Relaxed crystal structures

Ag2GaIO6 (R-3), relaxed in r2SCAN+rVV10:
{"group": "R-3", "cell": {"a": 5.411, "c": 13.273}, "sites": [["Ag", "6c", 0, 0, 0.2505], ["Ga", "3a", 0, 0, 0], ["I", "3b", 0, 0, 0.5], ["O", "18f", 0.5691, 0.9896, 0.2486]]}

Ag2GaIO6 (R3), relaxed in r2SCAN+rVV10:
{"group": "R3", "cell": {"a": 5.156, "c": 16.69}, "sites": [["Ag", "3a", 0, 0, 0.36], ["Ag", "3a", 0, 0, 0.6463], ["Ga", "3a", 0, 0, 0.1672], ["I", "3a", 0, 0, 0.8417], ["O", "9b", 0.3395, 0.0551, 0.2378], ["O", "9b", 0.3513, 0.2981, 0.1077]]}

Ag2BiIO6 (R-3), relaxed in r2SCAN+rVV10:
{"group": "R-3", "cell": {"a": 5.76, "c": 13.994}, "sites": [["Ag", "6c", 0, 0, 0.2503], ["Bi", "3a", 0, 0, 0], ["I", "3b", 0, 0, 0.5], ["O", "18f", 0.0412, 0.2875, 0.5779]]}

Na2BiIO6 (R-3), relaxed in r2SCAN+rVV10:
{"group": "R-3", "cell": {"a": 5.743, "c": 13.811}, "sites": [["Na", "6c", 0, 0, 0.2664], ["Bi", "3a", 0, 0, 0], ["I", "3b", 0, 0, 0.5], ["O", "18f", 0.0398, 0.2853, 0.5792]]}

TlAg2IO6 (R-3), relaxed in r2SCAN+rVV10:
{"group": "R-3", "cell": {"a": 5.697, "c": 13.696}, "sites": [["Ag", "6c", 0, 0, 0.2488], ["Tl", "3a", 0, 0, 0], ["I", "3b", 0, 0, 0.5], ["O", "18f", 0.582, 0.961, 0.246]]}

Ag2BiIO6 (C2/m), relaxed in r2SCAN+rVV10:
{"group": "C2/m", "cell": {"a": 9.867, "b": 5.783, "c": 5.77, "beta": 125.73}, "sites": [["Ag", "4i", 0.2553, 0, 0.7692], ["Bi", "2a", 0, 0, 0], ["I", "2d", 0, 0.5, 0.5], ["O", "4i", 0.2806, 0, 0.4051], ["O", "8j", 0.0664, 0.2697, 0.7806]]}

Ag2BiIO6 (R3), relaxed in r2SCAN+rVV10:
{"group": "R3", "cell": {"a": 5.853, "c": 13.832}, "sites": [["Ag", "3a", 0, 0, 0.367], ["Ag", "3a", 0, 0, 0.5869], ["Bi", "3a", 0, 0, 0.131], ["I", "3a", 0, 0, 0.8284], ["O", "9b", 0.3705, 0.0882, 0.2362], ["O", "9b", 0.4121, 0.3429, 0.0794]]}

Ag2BiIO6 (P-1), relaxed in r2SCAN+rVV10:
{"group": "P-1", "cell": {"a": 5.366, "b": 6.406, "c": 9.002, "alpha": 89.49, "beta": 75.95, "gamma": 67.6}, "sites": [["Ag", "2i", 0.2881, 0.4464, 0.1015], ["Ag", "2i", 0.4494, 0.2536, 0.7885], ["Bi", "2i", 0.2655, 0.8197, 0.6311], ["I", "1a", 0, 0, 0], ["I", "1g", 0, 0.5, 0.5], ["O", "2i", 0.0373, 0.275, 0.9714], ["O", "2i", 0.1181, 0.5326, 0.6805], ["O", "2i", 0.1344, 0.979, 0.1794], ["O", "2i", 0.1784, 0.1831, 0.4858], ["O", "2i", 0.333, 0.5186, 0.3813], ["O", "2i", 0.3622, 0.8493, 0.8577]]}
